Relaxed structures: I4/mmm Ca4Bi2O(001) on F-43m BeS(110)

3 cells of Ca4Bi2O(001) on 4 of BeS(110), with [1-10] along [1-10]; the film is strained by +3.0% and −2.9% in the plane and +0.2% along its normal. The learned potential PET-MAD placed the film on the substrate, for up to three pairs of terminations. DFT then relaxed up to 6 Å on each side of the interface, with the rest of the substrate held and the rest of the film rigid, and the same atoms of each slab alone.

The strained slab of I4/mmm Ca4Bi2O(001) alone (18 Bi, 36 Ca and 9 O atoms), relaxed in r2SCAN+rVV10:
63
Lattice="-6.8798 0 0 -3.4399 -9.7294 0 0 0 34.56" pbc="T T F"
Ca -6.879 -8.765 6.487
Ca -3.439 -5.521 6.487
Ca -6.879 -2.279 6.486
Bi -3.441 -8.765 6.667
Bi -6.88 -5.521 6.667
Bi -3.441 -2.279 6.667
O -6.88 -8.765 8.959
Ca -8.6 -7.143 9.016
Ca -5.161 -7.143 9.015
O -3.44 -5.522 8.959
Ca -5.16 -3.9 9.017
Ca -1.72 -3.9 9.017
O -6.88 -2.279 8.961
Ca -5.161 -0.657 9.017
Ca -1.72 -0.657 9.017
Bi -3.44 -8.764 11.351
Bi -6.88 -5.521 11.351
Bi -3.44 -2.278 11.351
Ca -6.881 -8.766 11.728
Ca -3.442 -5.522 11.728
Ca -6.881 -2.279 11.728
Ca -3.443 -8.765 14.589
Ca -6.883 -5.522 14.589
Ca -3.443 -2.278 14.589
Bi -6.884 -8.764 14.967
Bi -3.444 -5.521 14.967
Bi -6.884 -2.278 14.967
O -3.442 -8.762 17.285
Ca -8.601 -7.143 17.285
Ca -5.163 -7.142 17.285
O -6.882 -5.519 17.285
Ca -5.161 -3.9 17.285
Ca -1.723 -3.899 17.285
O -3.442 -2.276 17.285
Ca -5.163 -0.656 17.285
Ca -1.721 -0.656 17.285
Bi -6.88 -8.764 19.604
Bi -3.44 -5.521 19.604
Bi -6.88 -2.278 19.604
Ca -3.442 -8.766 19.981
Ca -6.881 -5.522 19.981
Ca -3.442 -2.279 19.981
Ca -6.883 -8.765 22.841
Ca -3.443 -5.522 22.841
Ca -6.883 -2.278 22.841
Bi -3.444 -8.764 23.22
Bi -6.884 -5.521 23.22
Bi -3.444 -2.278 23.22
Ca -8.602 -7.143 25.536
Ca -5.163 -7.144 25.536
Ca -5.162 -3.9 25.536
Ca -1.723 -3.9 25.536
Ca -5.163 -0.657 25.536
Ca -1.722 -0.657 25.536
O -6.882 -8.765 25.603
O -3.442 -5.522 25.603
O -6.882 -2.278 25.603
Bi -3.444 -8.765 27.917
Bi -6.884 -5.522 27.917
Bi -3.444 -2.279 27.917
Ca -6.879 -8.766 28.06
Ca -3.439 -5.523 28.06
Ca -6.879 -2.28 28.06
